Relaxed point defects in NiW2Pt3 (Pmmn)

Each is one defect in a periodic cell, named by the atoms that it adds and removes. Nearby atoms may have rearranged, and its site needn't be the most stable one. Unless it was free, the lattice is the bulk crystal's, which may come from another functional.

One Ni vacancy (Ni15Pt48W32), relaxed in r2SCAN:
95
Lattice="5.4905 -7.7965 0 0 -15.593 0 0 -31.1861 -16.2613" pbc="T T T"
Ni 3.432 -49.703 -15.702
Ni 3.439 -45.805 -15.709
Ni 0.686 -41.913 -15.699
Ni 3.432 -41.906 -15.702
Ni 0.686 -38.008 -15.696
Ni 3.424 -38.008 -15.709
Ni 0.686 -34.103 -15.699
W 4.809 -47.755 -14.415
W 4.809 -43.854 -14.415
W 2.071 -43.847 -14.424
W 2.054 -39.958 -14.415
W 4.792 -39.965 -14.424
W 2.054 -36.058 -14.415
W 4.792 -36.051 -14.424
W 2.071 -32.169 -14.424
Pt 0.686 -30.212 -13.195
Pt 3.432 -41.906 -13.104
Pt 0.686 -38.008 -13.095
Pt 3.445 -38.008 -13.115
Pt 0.686 -34.103 -13.1
Pt 3.432 -34.11 -13.104
Pt 3.418 -30.212 -13.115
Pt 0.686 -26.32 -13.1
Pt 4.803 -43.856 -11.588
Pt 2.06 -39.956 -11.588
Pt 4.807 -39.949 -11.591
Pt 2.06 -36.06 -11.588
Pt 4.807 -36.067 -11.591
Pt 2.057 -32.153 -11.591
Pt 4.803 -32.16 -11.588
Pt 2.057 -28.27 -11.591
W 3.433 -38.008 -10.226
W 0.686 -34.109 -10.228
W 3.432 -34.11 -10.221
W 0.686 -30.212 -10.214
W 3.43 -30.212 -10.226
W 0.686 -26.314 -10.228
W 3.432 -26.313 -10.221
W 0.686 -22.415 -10.224
Pt 4.805 -36.059 -8.863
Pt 2.058 -32.161 -8.863
Pt 4.804 -32.161 -8.863
Pt 2.058 -28.262 -8.863
Pt 4.804 -28.262 -8.863
Pt 2.059 -24.365 -8.863
Pt 4.805 -24.364 -8.863
Pt 2.059 -20.465 -8.863
Pt 3.432 -34.11 -7.397
Pt 0.686 -30.212 -7.384
Pt 3.431 -30.212 -7.399
Pt 0.686 -26.314 -7.397
Pt 3.432 -26.313 -7.397
Pt 0.686 -22.415 -7.399
Pt 3.432 -22.415 -7.399
Pt 0.686 -18.516 -7.397
W 4.805 -32.16 -6.038
W 2.059 -28.263 -6.032
W 4.805 -28.263 -6.038
W 2.058 -24.363 -6.038
W 4.804 -24.364 -6.032
W 2.058 -20.467 -6.038
W 4.804 -20.466 -6.032
W 2.059 -16.567 -6.032
Pt 3.432 -26.313 -4.673
Pt 0.686 -22.415 -4.675
Pt 3.432 -22.415 -4.675
Pt 0.686 -18.515 -4.673
Pt 3.432 -18.517 -4.673
Pt 3.431 -14.618 -4.675
Pt 0.686 -10.722 -4.673
Pt 0.686 -14.618 -4.635
Pt 4.805 -28.263 -3.162
Pt 2.058 -24.363 -3.162
Pt 4.803 -24.361 -3.153
Pt 2.058 -20.467 -3.162
Pt 4.803 -20.469 -3.153
Pt 2.06 -16.564 -3.153
Pt 4.805 -16.567 -3.162
Pt 2.06 -12.673 -3.153
W 3.432 -18.517 -1.852
W 3.432 -10.72 -1.852
W 3.445 -22.415 -1.843
W 0.686 -18.512 -1.847
W 0.686 -14.618 -1.754
W 3.418 -14.618 -1.843
W 0.686 -10.725 -1.847
W 0.686 -6.822 -1.845
Ni 4.813 -20.477 -0.552
Ni 2.05 -16.556 -0.552
Ni 4.805 -16.574 -0.562
Ni 2.05 -12.681 -0.552
Ni 4.805 -12.663 -0.562
Ni 2.058 -8.777 -0.562
Ni 4.813 -8.76 -0.552
Ni 2.058 -4.867 -0.562
